Relaxed point defects in HfO2 (P21/c)

Each is one defect in a periodic cell, named by the atoms that it adds and removes. Nearby atoms may have rearranged, and its site needn't be the most stable one. Unless it was free, the lattice is the bulk crystal's, which may come from another functional.

Ti in place of one Hf atom (Hf23O48Ti, charge -2, atomic moments summing to 1.7 μB), loosely relaxed in r2SCAN:
72
Lattice="5.9795 -5.1809 -5.2321 5.9795 5.1809 -5.2321 3.3849 0 10.4436" pbc="T T T"
O 8.449 0.839 -7.016
Hf 10.232 -0.203 -6.776
Hf 7.328 -2.849 -6.273
Hf 7.293 2.39 -6.313
O 9.037 -1.719 -6.054
O 10.855 1.244 -5.319
O 6.211 3.869 -5.19
O 6.231 -1.251 -5.111
O 11.354 -1.255 -5.112
O 8.058 -3.407 -4.438
O 8.036 1.732 -4.42
Hf 9.729 -2.382 -4.169
Hf 9.755 2.833 -4.139
Hf 6.873 0.218 -3.714
Hf 11.98 0.218 -3.7
O 8.609 -0.835 -3.429
O 5.188 -3.816 -2.656
O 5.309 1.318 -2.749
O 10.413 1.346 -2.724
O 5.818 -1.331 -2.503
O 10.903 -1.323 -2.488
O 5.753 3.796 -2.485
O 7.61 -4.295 -1.788
O 2.525 0.857 -1.829
O 7.613 0.87 -1.808
O 12.73 0.876 -1.818
Hf 4.23 -0.234 -1.542
Hf 9.329 -0.215 -1.529
Hf 14.477 -0.21 -1.525
Hf 6.435 -2.839 -1.107
Hf 6.426 2.381 -1.104
O 3.066 -1.748 -0.829
O 8.163 -1.72 -0.811
O 8.155 3.457 -0.813
O 4.88 1.251 -0.137
O 9.978 1.257 -0.124
O 5.366 -1.252 0.108
O 10.469 -1.252 0.119
O 7.186 -3.46 0.813
O 7.186 1.722 0.802
O 12.28 1.729 0.803
Hf 8.907 -2.383 1.079
Hf 8.901 2.82 1.07
Hf 6.007 0.219 1.516
Hf 11.123 0.218 1.536
Ti 0.849 0.225 1.553
O 2.648 -0.876 1.8
O 7.73 -0.87 1.794
O 12.822 -0.867 1.791
O 7.725 4.308 1.808
O 9.574 -3.868 2.467
O 4.453 1.343 2.481
O 9.538 1.344 2.485
O 4.959 -1.33 2.726
O 10.027 -1.349 2.728
O 10.059 3.848 2.688
O 6.762 0.879 3.405
Hf 3.309 -0.206 3.639
Hf 8.475 -0.233 3.698
Hf 5.579 -2.801 4.14
Hf 5.582 2.375 4.135
O 7.285 -1.709 4.414
O 7.268 3.492 4.416
O 9.046 -3.873 5.051
O 9.115 1.238 5.093
O 4.015 1.264 5.092
O 4.489 -1.252 5.325
O 6.337 1.728 6.014
Hf 8.082 -2.427 6.31
Hf 8.077 2.856 6.299
Hf 5.171 0.214 6.722
O 6.885 -0.877 7.009

Ti in place of one Hf atom (Hf23O48Ti, charge -1, atomic moments summing to 0.9 μB), relaxed in r2SCAN:
72
Lattice="5.9795 -5.1809 -5.2321 5.9795 5.1809 -5.2321 3.3849 0 10.4436" pbc="T T T"
O 8.469 0.869 -7.033
Hf 10.221 -0.202 -6.774
Hf 7.31 -2.824 -6.304
Hf 7.302 2.394 -6.311
O 9.025 -1.719 -6.042
O 10.853 1.253 -5.34
O 11.338 -1.255 -5.111
O 6.227 -1.243 -5.11
O 6.234 3.935 -5.13
O 8.047 -3.466 -4.443
O 8.047 1.725 -4.426
Hf 9.737 -2.381 -4.16
Hf 9.756 2.831 -4.142
Hf 6.873 0.226 -3.71
Hf 11.985 0.219 -3.705
O 8.592 -0.861 -3.425
O 5.262 -3.832 -2.699
O 5.309 1.335 -2.744
O 10.415 1.343 -2.734
O 5.803 -1.331 -2.502
O 10.903 -1.324 -2.495
O 5.775 3.834 -2.485
O 7.59 -4.32 -1.828
O 2.513 0.869 -1.824
O 7.617 0.875 -1.813
O 12.735 0.882 -1.821
Hf 4.224 -0.218 -1.538
Hf 9.333 -0.214 -1.532
Hf 14.471 -0.201 -1.523
Hf 6.431 -2.823 -1.105
Hf 6.435 2.386 -1.101
O 3.06 -1.727 -0.816
O 8.163 -1.728 -0.822
O 8.158 3.466 -0.808
O 4.877 1.258 -0.133
O 9.984 1.26 -0.126
O 10.468 -1.25 0.114
O 5.363 -1.25 0.11
O 7.19 -3.467 0.792
O 7.186 1.726 0.799
O 12.294 1.726 0.794
Hf 8.902 -2.375 1.073
Hf 8.901 2.823 1.077
Hf 6.01 0.225 1.514
Hf 11.122 0.225 1.525
Ti 0.919 0.238 1.564
O 2.624 -0.872 1.807
O 7.726 -0.869 1.795
O 12.828 -0.867 1.795
O 7.725 4.312 1.809
O 9.565 -3.851 2.469
O 4.445 1.342 2.483
O 9.546 1.345 2.484
O 4.939 -1.327 2.727
O 10.031 -1.333 2.725
O 10.048 3.855 2.71
O 6.758 0.882 3.405
Hf 3.331 -0.212 3.661
Hf 8.471 -0.217 3.694
Hf 5.579 -2.801 4.137
Hf 5.586 2.381 4.136
O 7.293 -1.71 4.412
O 7.293 3.485 4.418
O 9.098 -3.89 5.077
O 4.012 1.264 5.088
O 9.121 1.263 5.093
O 4.493 -1.25 5.333
O 6.335 1.732 6.016
Hf 8.066 -2.404 6.305
Hf 8.073 2.855 6.305
Hf 5.165 0.224 6.728
O 6.874 -0.875 7.016

Ti in place of one Hf atom (Hf47O96Ti), relaxed in r2SCAN:
144
Lattice="-4.2497 10.3618 -5.2184 -4.2497 -10.3618 -5.2184 -6.8444 0 10.4574" pbc="T T T"
Ti -7.528 0.257 -8.903
O -9.12 1.302 -7.975
O -8.693 -1.347 -7.696
O -6.873 0.857 -7.073
O -6.859 -4.311 -7.02
Hf -10.235 -0.22 -6.753
Hf -8.037 -2.803 -6.303
Hf -8.037 2.366 -6.319
O -6.317 -1.718 -6.021
O -6.315 3.45 -6.029
O -4.49 -9.086 -5.341
O -4.493 -3.925 -5.333
O -9.6 1.262 -5.343
O -4.498 1.252 -5.342
O -4.483 6.449 -5.332
O -9.119 -1.256 -5.088
O -7.291 -3.459 -4.405
O -7.282 1.7 -4.433
O -7.279 6.906 -4.4
Hf -5.558 -7.576 -4.131
Hf -10.688 -2.372 -4.123
Hf -5.575 -2.376 -4.125
Hf -5.578 2.802 -4.133
Hf -5.543 8.019 -4.112
Hf -8.461 -4.966 -3.685
Hf -3.357 -4.964 -3.693
Hf -8.466 0.215 -3.69
Hf -3.35 0.212 -3.688
Hf -8.462 5.405 -3.688
Hf -3.356 5.398 -3.688
O -6.746 -6.055 -3.407
O -11.867 -0.871 -3.397
O -6.748 -0.871 -3.405
O -6.753 4.303 -3.408
O -10.036 -3.847 -2.711
O -4.916 -3.849 -2.719
O -10.034 1.334 -2.721
O -4.921 1.332 -2.724
O -4.921 6.508 -2.719
O -4.441 -6.524 -2.487
O -9.554 -1.333 -2.478
O -4.434 -1.336 -2.481
O -9.558 3.847 -2.476
O -4.439 3.845 -2.488
O -7.725 -4.31 -1.792
O -2.607 -4.313 -1.8
O -12.84 0.875 -1.787
O -7.723 0.875 -1.799
O -2.608 0.87 -1.799
O -7.725 6.05 -1.794
Hf -6.006 -5.397 -1.518
Hf -11.124 -0.215 -1.511
Hf -6.006 -0.217 -1.515
Hf -6.006 4.964 -1.516
Hf -8.902 -2.806 -1.071
Hf -3.769 -2.804 -1.066
Hf -8.901 2.374 -1.074
Hf -3.783 2.374 -1.079
Hf -8.899 7.555 -1.071
O -7.186 -6.894 -0.79
O -12.295 -1.721 -0.787
O -7.186 -1.717 -0.791
O -2.044 -1.717 -0.791
O -7.187 3.463 -0.792
O -2.064 3.457 -0.802
O -7.181 8.645 -0.793
O -10.479 -3.916 -0.096
O -5.347 -3.921 -0.107
O -10.477 1.259 -0.102
O -5.356 1.258 -0.109
O -10.472 6.434 -0.101
O -5.354 6.437 -0.109
O -9.99 -6.432 0.133
O -4.869 -6.437 0.123
O -9.991 -1.253 0.136
O -4.871 -1.256 0.129
O -9.998 3.919 0.142
O -4.872 3.924 0.126
O -8.157 -8.642 0.816
O -13.274 -3.455 0.831
O -8.159 -3.464 0.819
O -8.161 1.72 0.818
O -3.039 1.718 0.809
O -8.158 6.902 0.819
O -13.304 1.658 0.853
Hf -6.439 -7.551 1.094
Hf -11.571 -2.366 1.099
Hf -6.441 -2.375 1.098
Hf -11.554 2.806 1.112
Hf -6.442 2.809 1.097
Hf -9.338 -4.962 1.543
Hf -9.336 0.218 1.538
Hf -4.218 0.221 1.537
Hf -9.336 5.403 1.542
O -7.623 -6.057 1.829
O -7.624 -0.874 1.821
O -2.512 -0.875 1.816
O -12.797 -0.841 1.806
O -12.74 4.294 1.83
O -7.62 4.313 1.821
O -10.906 -3.842 2.51
O -5.79 -3.849 2.506
O -10.914 1.333 2.506
O -5.791 1.334 2.505
O -10.907 6.516 2.513
O -10.422 -6.52 2.747
O -10.46 -1.329 2.736
O -5.31 -1.334 2.742
O -10.423 3.842 2.742
O -5.306 3.848 2.739
O -10.419 9.03 2.758
O -8.598 -4.315 3.437
O -8.599 0.867 3.43
O -3.464 0.882 3.416
O -8.597 6.057 3.434
Hf -11.99 -5.399 3.718
Hf -6.882 -5.405 3.716
Hf -12.004 -0.214 3.711
Hf -6.877 -0.218 3.711
Hf -11.987 4.965 3.719
Hf -6.876 4.968 3.709
Hf -9.786 -7.999 4.148
Hf -4.648 2.372 4.144
Hf -9.775 -2.807 4.153
Hf -9.77 2.371 4.153
Hf -9.768 7.566 4.161
O -8.058 -1.719 4.432
O -8.054 3.461 4.429
O -8.064 -6.917 4.457
O -6.221 1.256 5.115
O -10.844 -6.436 5.359
O -10.853 -1.258 5.359
O -5.743 -1.257 5.357
O -10.856 3.928 5.357
O -10.82 9.168 5.405
O -9.027 -3.464 6.043
O -9.028 1.721 6.041
Hf -7.312 -2.372 6.326
Hf -7.308 2.809 6.318
Hf -5.083 0.218 6.759
O -8.482 4.311 7.043
O -8.478 -0.87 7.051
O -6.652 1.336 7.726
Hf -7.725 -0.206 8.957

Ti in place of one Hf atom (Hf47O96Ti, charge +2), loosely relaxed in r2SCAN:
144
Lattice="-4.2497 10.3618 -5.2184 -4.2497 -10.3618 -5.2184 -6.8444 0 10.4574" pbc="T T T"
Ti -7.714 -0.002 -8.91
O -9.118 1.267 -7.917
O -8.645 -1.291 -7.715
O -6.647 1.161 -7.321
O -6.863 -4.292 -7.027
Hf -10.283 -0.208 -6.725
Hf -8.042 -2.809 -6.285
Hf -8.112 2.449 -6.291
O -6.363 -1.613 -6.018
O -6.371 3.512 -6.001
O -4.486 1.231 -5.36
O -4.5 -3.929 -5.343
O -9.626 1.276 -5.323
O -4.5 6.438 -5.33
O -9.132 -1.253 -5.104
O -7.225 1.583 -4.586
O -7.277 -3.467 -4.437
O -7.303 6.869 -4.419
Hf -5.587 2.796 -4.155
Hf -5.546 -7.581 -4.116
Hf -10.7 -2.368 -4.12
Hf -5.578 -2.365 -4.128
Hf -5.617 7.962 -4.126
Hf -8.469 -4.967 -3.697
Hf -3.355 -4.962 -3.696
Hf -8.47 0.206 -3.696
Hf -3.35 0.21 -3.69
Hf -8.489 5.387 -3.667
Hf -3.375 5.388 -3.693
O -6.753 -6.076 -3.416
O -11.883 -0.864 -3.385
O -6.77 -0.902 -3.383
O -6.792 4.247 -3.386
O -10.04 -3.847 -2.721
O -4.93 -3.84 -2.728
O -10.042 1.326 -2.71
O -4.909 1.334 -2.734
O -4.933 6.532 -2.712
O -4.466 -6.505 -2.497
O -9.562 -1.326 -2.484
O -4.44 -1.329 -2.494
O -9.586 3.837 -2.461
O -4.443 3.852 -2.491
O -7.73 -4.295 -1.815
O -2.616 -4.297 -1.818
O -7.699 0.914 -1.847
O -2.586 0.88 -1.809
O -7.725 6.051 -1.806
O -12.875 0.885 -1.73
Hf -6.041 -5.384 -1.526
Hf -11.14 -0.207 -1.504
Hf -6.009 -0.218 -1.519
Hf -6.016 4.949 -1.513
Hf -8.908 -2.794 -1.08
Hf -3.802 -2.809 -1.086
Hf -8.9 2.364 -1.075
Hf -3.778 2.374 -1.083
Hf -8.912 7.54 -1.076
O -7.205 -6.882 -0.771
O -12.316 -1.719 -0.786
O -7.198 -1.702 -0.779
O -2.067 -1.722 -0.794
O -2.032 3.434 -0.796
O -7.201 3.471 -0.777
O -7.199 8.641 -0.785
O -12.371 3.355 -0.648
O -10.487 -3.906 -0.107
O -5.364 -3.935 -0.108
O -10.5 1.267 -0.082
O -5.336 1.258 -0.113
O -10.481 6.418 -0.1
O -5.355 6.433 -0.108
O -4.877 -6.453 0.128
O -9.995 -6.424 0.119
O -10.004 -1.25 0.13
O -4.871 -1.264 0.125
O -4.865 3.915 0.121
O -10.006 3.915 0.154
O -8.176 -8.65 0.828
O -13.286 -3.471 0.815
O -8.155 -3.478 0.81
O -8.151 1.701 0.8
O -2.991 1.675 0.793
O -8.161 6.904 0.816
Hf -6.469 -7.565 1.111
Hf -11.584 -2.385 1.076
Hf -6.438 -2.385 1.098
Hf -6.437 2.805 1.094
Hf -11.474 2.839 1.189
Hf -9.34 -4.951 1.522
Hf -9.307 0.208 1.524
Hf -4.219 0.212 1.531
Hf -9.321 5.412 1.539
O -13.439 1.666 1.745
O -12.853 -0.86 1.807
O -7.621 -0.894 1.827
O -2.507 -0.896 1.839
O -12.718 4.318 1.836
O -7.621 4.304 1.818
O -7.669 -6.103 1.881
O -5.821 -3.878 2.518
O -10.905 -3.848 2.499
O -10.861 1.323 2.511
O -5.786 1.325 2.497
O -10.901 6.513 2.511
O -10.451 -6.505 2.704
O -5.304 -1.35 2.739
O -10.47 -1.339 2.726
O -10.414 3.842 2.748
O -5.303 3.845 2.729
O -10.43 9.029 2.768
O -8.585 0.854 3.428
O -3.471 0.888 3.418
O -8.588 6.055 3.423
O -8.619 -4.357 3.452
Hf -12.016 -5.385 3.709
Hf -6.911 -5.436 3.742
Hf -11.908 -0.251 3.701
Hf -6.869 -0.227 3.711
Hf -12.006 4.978 3.722
Hf -6.864 4.971 3.695
Hf -9.846 -7.926 4.029
Hf -4.664 2.375 4.144
Hf -9.765 7.533 4.143
Hf -9.761 -2.826 4.153
Hf -9.75 2.36 4.154
O -8.056 -1.734 4.427
O -8.054 3.466 4.419
O -6.226 1.254 5.112
O -11.12 -9.132 5.174
O -10.846 -1.271 5.343
O -10.824 -6.46 5.351
O -5.747 -1.263 5.361
O -10.876 3.909 5.353
O -10.869 9.108 5.403
O -9.03 -3.468 6.033
O -9.032 1.714 6.031
Hf -7.311 -2.381 6.322
Hf -7.33 2.815 6.286
Hf -5.096 0.205 6.764
O -8.503 4.312 7.039
O -8.48 -0.879 7.056
O -6.68 1.343 7.71
Hf -7.738 -0.223 8.936

Ti in place of one Hf atom (Hf23O48Ti, charge +2), loosely relaxed in HSE06:
72
Lattice="5.9795 -5.1809 -5.2321 5.9795 5.1809 -5.2321 3.3849 0 10.4436" pbc="T T T"
O 8.478 0.859 -7.054
Hf 10.16 -0.234 -6.738
Hf 7.309 2.353 -6.333
O 8.948 -1.824 -5.896
O 10.821 1.284 -5.362
O 6.246 -1.282 -5.133
O 11.304 -1.244 -5.116
O 6.205 3.934 -5.054
O 8.043 1.706 -4.462
Hf 9.72 2.801 -4.17
Hf 9.847 -2.329 -4.071
Hf 6.879 0.218 -3.717
Hf 12.016 0.238 -3.731
O 7.88 -3.535 -3.519
O 8.608 -0.856 -3.416
O 10.461 1.343 -2.758
O 5.344 -3.935 -2.714
O 5.31 1.349 -2.727
O 5.756 -1.32 -2.526
O 10.914 -1.326 -2.514
O 5.82 3.898 -2.502
O 7.824 -4.011 -2.142
O 7.644 0.93 -1.863
O 12.813 0.95 -1.907
O 2.476 0.897 -1.786
Hf 14.461 -0.215 -1.551
Hf 4.177 -0.193 -1.541
Hf 9.329 -0.191 -1.547
Hf 6.356 -2.731 -1.109
Hf 6.456 2.369 -1.096
O 3.025 -1.709 -0.798
O 8.094 -1.643 -0.808
O 8.11 3.584 -0.793
O 4.86 1.27 -0.11
O 10.023 1.273 -0.148
O 5.341 -1.266 0.091
O 10.447 -1.265 0.085
O 7.258 -3.602 0.574
O 12.383 1.632 0.735
O 7.218 1.693 0.737
Hf 8.874 -2.376 0.997
Hf 8.904 2.822 1.069
Ti 0.778 -0.002 1.53
Hf 6.03 0.224 1.491
Hf 11.132 0.213 1.49
O 7.667 -0.953 1.823
O 2.462 -0.868 1.801
O 12.789 -0.967 1.893
O 7.704 4.262 1.851
O 9.547 -3.838 2.434
O 4.491 1.332 2.478
O 9.574 1.329 2.451
O 4.865 -1.324 2.705
O 10.006 -1.323 2.67
O 10.024 3.854 2.734
O 6.783 0.898 3.363
Hf 3.426 -0.242 3.673
Hf 8.449 -0.212 3.675
Hf 10.617 -2.74 3.984
Hf 5.609 -2.82 4.129
Hf 5.598 2.372 4.132
O 7.309 -1.711 4.451
O 7.284 3.509 4.46
O 9.352 -3.948 5.136
O 4.027 1.24 5.056
O 9.122 1.254 5.084
O 4.5 -1.268 5.328
O 6.326 1.683 5.996
Hf 8.076 -2.396 6.304
Hf 8.008 2.783 6.308
Hf 5.149 0.198 6.739
O 6.843 -0.91 7.042

Ti in place of one Hf atom (Hf23O48Ti), loosely relaxed in HSE06:
72
Lattice="5.9795 -5.1809 -5.2321 5.9795 5.1809 -5.2321 3.3849 0 10.4436" pbc="T T T"
O 8.493 0.892 -7.053
Hf 10.207 -0.229 -6.771
Hf 7.294 -2.815 -6.325
Hf 7.311 2.382 -6.311
O 9.006 -1.726 -6.004
O 10.853 1.266 -5.373
O 6.214 -1.251 -5.11
O 11.321 -1.258 -5.103
O 6.242 3.992 -5.054
O 8.016 -3.532 -4.41
O 8.055 1.714 -4.431
Hf 9.751 2.818 -4.158
Hf 9.768 -2.373 -4.142
Hf 6.873 0.217 -3.705
Hf 11.995 0.22 -3.706
O 8.575 -0.898 -3.41
O 5.358 -3.889 -2.775
O 10.425 1.334 -2.754
O 5.315 1.324 -2.74
O 5.778 -1.35 -2.499
O 10.897 -1.337 -2.5
O 5.771 3.833 -2.476
O 7.605 -4.316 -1.887
O 2.511 0.881 -1.819
O 7.622 0.874 -1.826
O 12.741 0.89 -1.837
Hf 4.218 -0.218 -1.536
Hf 9.331 -0.221 -1.537
Hf 14.462 -0.201 -1.524
Hf 6.438 -2.82 -1.113
Hf 6.442 2.375 -1.097
O 3.043 -1.712 -0.794
O 8.154 -1.725 -0.814
O 8.152 3.474 -0.805
O 4.872 1.26 -0.126
O 9.991 1.258 -0.135
O 5.35 -1.256 0.114
O 10.459 -1.256 0.112
O 7.201 -3.493 0.755
O 7.187 1.715 0.788
O 12.305 1.706 0.774
Hf 8.896 -2.374 1.068
Hf 8.896 2.817 1.08
Hf 6.009 0.222 1.515
Hf 11.121 0.221 1.52
Ti 0.976 0.264 1.533
O 7.71 -0.888 1.81
O 12.815 -0.89 1.821
O 2.533 -0.842 1.79
O 7.72 4.3 1.821
O 9.566 -3.847 2.47
O 4.439 1.331 2.483
O 9.557 1.335 2.48
O 4.871 -1.329 2.718
O 10.023 -1.334 2.726
O 10.03 3.852 2.739
O 6.754 0.88 3.396
Hf 3.337 -0.209 3.685
Hf 8.464 -0.215 3.69
Hf 5.572 -2.807 4.136
Hf 5.596 2.376 4.147
O 7.282 -1.709 4.42
O 7.311 3.48 4.437
O 9.13 -3.899 5.084
O 4.016 1.257 5.087
O 9.135 1.274 5.093
O 4.484 -1.256 5.345
O 6.336 1.72 6.015
Hf 8.051 -2.398 6.293
Hf 8.067 2.844 6.32
Hf 5.163 0.221 6.741
O 6.859 -0.889 7.035

Ti in place of one Hf atom (Hf23O48Ti, charge -2, atomic moments summing to 1.7 μB), relaxed in HSE06:
72
Lattice="5.9795 -5.1809 -5.2321 5.9795 5.1809 -5.2321 3.3849 0 10.4436" pbc="T T T"
O 8.453 0.85 -7.032
Hf 10.228 -0.2 -6.783
Hf 7.333 -2.845 -6.275
Hf 7.295 2.389 -6.311
O 9.032 -1.704 -6.048
O 10.87 1.241 -5.322
O 6.189 3.86 -5.196
O 6.222 -1.254 -5.107
O 11.348 -1.254 -5.111
O 8.073 -3.405 -4.459
O 8.044 1.723 -4.431
Hf 9.729 -2.376 -4.175
Hf 9.758 2.831 -4.141
Hf 6.874 0.219 -3.713
Hf 11.981 0.219 -3.697
O 8.603 -0.844 -3.418
O 5.316 1.313 -2.755
O 5.189 -3.807 -2.652
O 10.421 1.345 -2.726
O 5.813 -1.329 -2.501
O 10.895 -1.321 -2.484
O 5.729 3.784 -2.478
O 7.629 -4.277 -1.78
O 2.529 0.864 -1.838
O 7.621 0.881 -1.821
O 12.734 0.885 -1.828
Hf 4.229 -0.235 -1.546
Hf 9.328 -0.215 -1.531
Hf 14.471 -0.211 -1.53
Hf 6.438 -2.837 -1.105
Hf 6.426 2.375 -1.1
O 3.059 -1.737 -0.817
O 8.157 -1.707 -0.798
O 8.148 3.464 -0.802
O 4.887 1.25 -0.14
O 9.986 1.259 -0.127
O 10.461 -1.252 0.122
O 5.354 -1.249 0.113
O 7.19 -3.464 0.807
O 7.191 1.713 0.792
O 12.288 1.72 0.791
Hf 8.906 -2.379 1.077
Hf 8.899 2.821 1.068
Hf 6.011 0.219 1.52
Hf 11.124 0.219 1.535
Ti 0.85 0.219 1.558
O 2.659 -0.896 1.821
O 7.725 -0.877 1.806
O 12.817 -0.874 1.795
O 7.718 4.3 1.816
O 9.58 -3.869 2.46
O 4.462 1.343 2.476
O 9.546 1.343 2.48
O 4.961 -1.331 2.731
O 10.018 -1.345 2.729
O 10.048 3.848 2.692
O 6.769 0.888 3.396
Hf 3.311 -0.21 3.64
Hf 8.472 -0.233 3.697
Hf 5.581 -2.801 4.143
Hf 5.582 2.373 4.137
O 7.279 -1.7 4.425
O 7.255 3.503 4.424
O 9.054 -3.869 5.038
O 9.125 1.238 5.089
O 4.025 1.266 5.093
O 4.482 -1.255 5.332
O 6.34 1.714 6.002
Hf 8.08 -2.427 6.309
Hf 8.066 2.851 6.294
Hf 5.172 0.214 6.727
O 6.877 -0.89 7.022

Ti in place of one Hf atom (Hf23O48Ti, charge +1, atomic moments summing to 0.8 μB), loosely relaxed in HSE06:
72
Lattice="5.9795 -5.1809 -5.2321 5.9795 5.1809 -5.2321 3.3849 0 10.4436" pbc="T T T"
O 8.513 0.9 -7.061
Hf 10.222 -0.228 -6.781
Hf 7.332 -2.778 -6.368
Hf 7.356 2.369 -6.336
O 9.006 -1.718 -5.998
O 10.857 1.266 -5.392
O 11.299 -1.272 -5.107
O 6.199 -1.213 -5.1
O 6.189 4.204 -5.036
O 7.873 -3.575 -4.438
O 8.061 1.733 -4.438
Hf 9.79 2.788 -4.161
Hf 9.751 -2.386 -4.138
Hf 6.878 0.24 -3.703
Hf 11.988 0.204 -3.729
O 8.556 -0.918 -3.412
O 5.385 -3.886 -2.819
O 10.422 1.309 -2.77
O 5.316 1.341 -2.738
O 10.885 -1.362 -2.515
O 5.77 -1.333 -2.482
O 5.812 3.842 -2.473
O 12.718 0.857 -1.853
O 7.634 -4.348 -1.815
O 2.512 0.904 -1.825
O 7.627 0.869 -1.824
Hf 14.422 -0.252 -1.596
Hf 4.221 -0.2 -1.522
Hf 9.335 -0.23 -1.546
Hf 6.449 -2.81 -1.111
Hf 6.454 2.362 -1.083
O 3.044 -1.687 -0.776
O 8.16 -1.735 -0.816
O 8.167 3.455 -0.798
O 9.999 1.25 -0.146
O 4.86 1.258 -0.113
O 5.363 -1.261 0.119
O 10.465 -1.261 0.104
O 7.186 -3.482 0.77
O 7.188 1.7 0.794
O 12.298 1.72 0.788
Hf 8.886 -2.371 1.067
Hf 8.907 2.789 1.069
Hf 6.015 0.207 1.525
Hf 11.128 0.217 1.504
Ti 1.06 0.151 1.692
O 2.573 -0.885 1.842
O 7.724 -0.884 1.821
O 12.823 -0.895 1.831
O 7.713 4.279 1.792
O 9.561 -3.844 2.464
O 4.421 1.305 2.483
O 9.571 1.316 2.471
O 4.904 -1.355 2.728
O 10.037 -1.324 2.722
O 10.028 3.832 2.734
O 6.745 0.857 3.417
Hf 3.396 -0.237 3.737
Hf 8.482 -0.192 3.688
Hf 5.58 -2.831 4.135
Hf 5.588 2.37 4.145
O 7.323 -1.748 4.418
O 7.315 3.457 4.422
O 8.918 -3.736 4.901
O 4.031 1.252 5.1
O 9.153 1.336 5.082
O 4.501 -1.259 5.347
O 6.345 1.734 6.022
Hf 8.064 2.856 6.307
Hf 8.022 -2.343 6.351
Hf 5.159 0.239 6.746
O 6.844 -0.866 7.05
